Relaxed surfaces of ZnIrF6 (R-3)

Miller indices refer to the conventional cell with roughly a = 5.2 Å, c = 13.9 Å. A slab's termination, or an adsorbate's site, needn't be the most stable one. Unless it was free, the lattice is the bulk crystal's, which may come from another functional.

A (01-12) slab (18 F, 3 Ir and 3 Zn atoms, net moment 3 μB), relaxed in r2SCAN:
24
Lattice="4.9934 0 0 0 5.4292 0 0 0 25.2296" pbc="T T F"
F 4.325 0.213 7.126
F 0.931 2.068 8.326
F 1.566 4.814 8.395
Ir 4.977 0.4 8.857
Zn 2.386 3.126 9.104
F 4.057 4.129 9.336
F 3.405 1.424 9.354
F 0.656 0.628 10.694
F 1.599 3.335 10.871
F 3.999 2.492 11.999
F 3.374 5.187 12.056
Zn 0 0.837 12.615
Ir 2.497 3.551 12.615
F 1.62 1.915 13.173
F 0.994 4.611 13.231
F 3.394 3.767 14.359
F 4.337 1.045 14.536
F 1.588 0.249 15.876
F 0.936 2.974 15.894
Zn 2.608 3.976 16.126
Ir 0.016 1.274 16.373
F 3.427 2.288 16.835
F 4.063 5.034 16.903
F 0.668 1.46 18.104

A (01-15) slab (60 F, 10 Ir and 10 Zn atoms, net moment 10 μB), relaxed in r2SCAN:
80
Lattice="8.9075 0 0 -2.7992 9.5864 0 0 0 25.9535" pbc="T T F"
F 0.954 8.733 6.647
F 2.388 4.169 6.73
F 1.567 1.549 7.305
F 0.404 6.181 7.392
F -1.395 8.202 7.952
F 0.017 3.601 8.074
Ir 1.827 3.262 8.241
Ir 0.524 7.832 8.208
F 2.459 7.528 8.445
F 3.71 2.755 8.556
Zn 1.164 0.344 8.791
F 8.107 0.513 8.91
F 6.756 5.287 9.004
F 3.298 0.077 9.119
F 2.035 4.93 9.263
Zn 4.715 1.497 9.694
F 6.224 2.736 9.722
Zn 3.345 6.287 9.673
F 4.821 7.569 9.733
F 1.341 2.157 9.884
F 0.069 7.105 9.975
F 5.784 0.019 10.4
F 4.519 4.827 10.371
Ir 6.412 4.488 10.643
Ir 4.932 9.293 10.647
F -1.975 9.014 10.716
F -0.613 4.142 10.934
F 3.799 2.065 11.304
F 2.521 6.868 11.349
F 7.954 1.431 11.528
F 6.605 6.242 11.535
Zn 0.544 2.754 11.807
Zn -0.849 7.544 11.764
F 1.956 4.171 11.972
F 0.533 8.986 11.954
F 5.988 3.641 12.367
F 4.621 8.443 12.375
F 1.658 1.382 12.742
F 0.272 6.188 12.748
Ir 3.564 1.041 12.977
Ir 2.164 5.834 12.977
F 5.47 0.7 13.211
F 4.056 5.48 13.206
F -0.292 3.225 13.579
F -1.659 8.027 13.587
F 3.796 2.682 14
F 2.373 7.497 13.981
Zn 3.785 8.914 14.147
Zn 5.178 4.124 14.19
F 8.082 0.651 14.425
F 6.631 5.426 14.419
F 3.329 0.016 14.649
F 1.808 4.8 14.605
F 4.942 7.525 15.02
F 6.304 2.654 15.237
Ir -0.603 2.375 15.306
Ir -2.083 7.18 15.31
F 1.344 2.062 15.554
F -0.19 6.841 15.582
F 4.26 4.563 15.978
F 2.988 9.511 16.07
F -0.492 4.099 16.22
F -1.896 8.931 16.232
Zn 2.413 0.584 16.26
Zn 0.984 5.381 16.281
F 2.294 6.737 16.69
F 3.83 2.005 16.835
F 6.48 6.381 16.949
F 7.929 1.569 17.044
Zn 5.964 1.737 17.162
F 0.619 8.913 17.398
F 1.87 4.14 17.508
Ir 3.805 3.836 17.745
Ir 2.502 8.406 17.713
F 4.312 8.067 17.88
F 5.724 3.466 18.002
F 5.561 0.533 18.649
F 3.925 5.487 18.561
F 1.941 7.499 19.224
F 3.375 2.935 19.306

A (11-26) slab (42 F, 7 Ir and 7 Zn atoms, net moment 7 μB), relaxed in r2SCAN:
56
Lattice="7.3763 0 0 -3.3803 7.9609 0 0 0 27.2944" pbc="T T F"
F 0.587 6.212 6.991
F 1.343 3.629 7.318
F 2.974 5.539 8.144
Ir 1.041 5.098 8.41
F -0.894 4.583 8.568
Zn 4.762 5.379 8.843
F -2.071 7.201 8.773
F 0.284 1.678 8.924
F 0.694 6.654 9.626
F 1.53 4.036 9.99
F 2.735 1.165 10.074
Ir 0.912 0.525 10.238
F 3.102 7.758 10.389
Zn 4.566 0.38 10.453
F 5.146 2.282 10.583
F 4.181 4.849 10.585
F -1.875 7.218 11.627
F 0.524 1.837 11.65
F -0.707 4.342 11.674
Zn 1.2 3.679 11.949
Ir 4.891 3.636 11.98
F 3.09 2.981 12.241
F 1.775 5.617 12.231
F 4.143 0.204 12.327
F 4.619 5.015 13.312
F 5.573 2.421 13.375
F 3.34 7.58 13.363
Zn -2.149 6.918 13.647
Ir 1.539 6.918 13.647
F 0.886 3.453 13.919
F -0.261 6.256 13.932
F 1.84 0.86 13.983
F 2.316 5.67 14.967
F 4.684 0.257 15.063
F 3.369 2.894 15.053
Ir 1.568 2.238 15.314
Zn 5.26 2.196 15.345
F -0.21 1.533 15.62
F -1.442 4.038 15.644
F -2.423 6.617 15.668
F 2.278 1.026 16.71
F 1.313 3.593 16.711
Zn 1.893 5.494 16.842
F -0.023 6.077 16.905
Ir -1.829 5.349 17.056
F 3.724 4.71 17.22
F 4.929 1.839 17.304
F 2.385 7.181 17.669
F -1.202 4.196 18.37
Zn 1.697 0.496 18.451
F -2.226 6.635 18.521
F -0.024 1.292 18.726
Ir 5.418 0.777 18.885
F 3.485 0.335 19.15
F 5.116 2.246 19.976
F 2.492 7.623 20.303

A (2-1-16) slab (42 F, 7 Ir and 7 Zn atoms, net moment 7 μB), relaxed in r2SCAN:
56
Lattice="7.3763 0 0 -3.3803 7.9609 0 0 0 28.28" pbc="T T F"
F 0.112 2.729 7.105
F 0.842 4.905 8.577
F 2.268 2.645 8.732
Ir 0.336 3.143 8.901
F 5.774 3.681 8.932
F 0.087 7.737 8.923
F -0.201 1.265 9.331
Zn 3.984 3.171 9.391
F 4.497 1.72 10.508
F 3.384 4.613 10.52
F 2.159 7.213 10.583
F 0.576 3.445 10.843
Ir 0.346 7.876 10.761
Zn -0.039 0.125 10.896
F 1.916 0.602 10.944
F -0.391 6.069 11.026
F 4.343 6.566 12.092
F 6.621 1.335 12.223
F 5.466 4.057 12.161
Zn 0.01 4.665 12.37
Ir 3.681 4.755 12.471
F 3.963 0.144 12.693
F 1.867 5.395 12.726
F 3.063 2.924 12.791
F 1.486 0.795 13.79
F 0.304 3.238 13.791
F -0.623 5.88 13.898
Ir -0.308 1.435 14.14
Zn 3.38 1.435 14.14
F 4.003 4.952 14.382
F 5.275 2.076 14.49
F 3.077 7.593 14.489
F 0.317 7.907 15.489
F 2.797 2.726 15.587
F 1.513 5.437 15.554
Ir -0.3 6.076 15.809
Zn 3.371 6.167 15.91
F 0.14 1.535 16.057
F -2.086 6.775 16.119
F -0.963 4.265 16.188
F 4.844 2.269 17.336
F 3.772 4.762 17.254
Zn -0.577 2.746 17.384
F 2.804 7.387 17.437
Ir 3.035 2.956 17.519
F 1.222 3.618 17.697
F 2.263 1.151 17.772
F -0.003 6.219 17.76
F -0.415 1.606 18.949
Zn -0.604 7.66 18.889
F -2.394 7.15 19.348
F 3.293 3.095 19.357
Ir 3.044 7.688 19.379
F 4.492 0.226 19.548
F 2.538 5.927 19.703
F 6.648 0.142 21.175
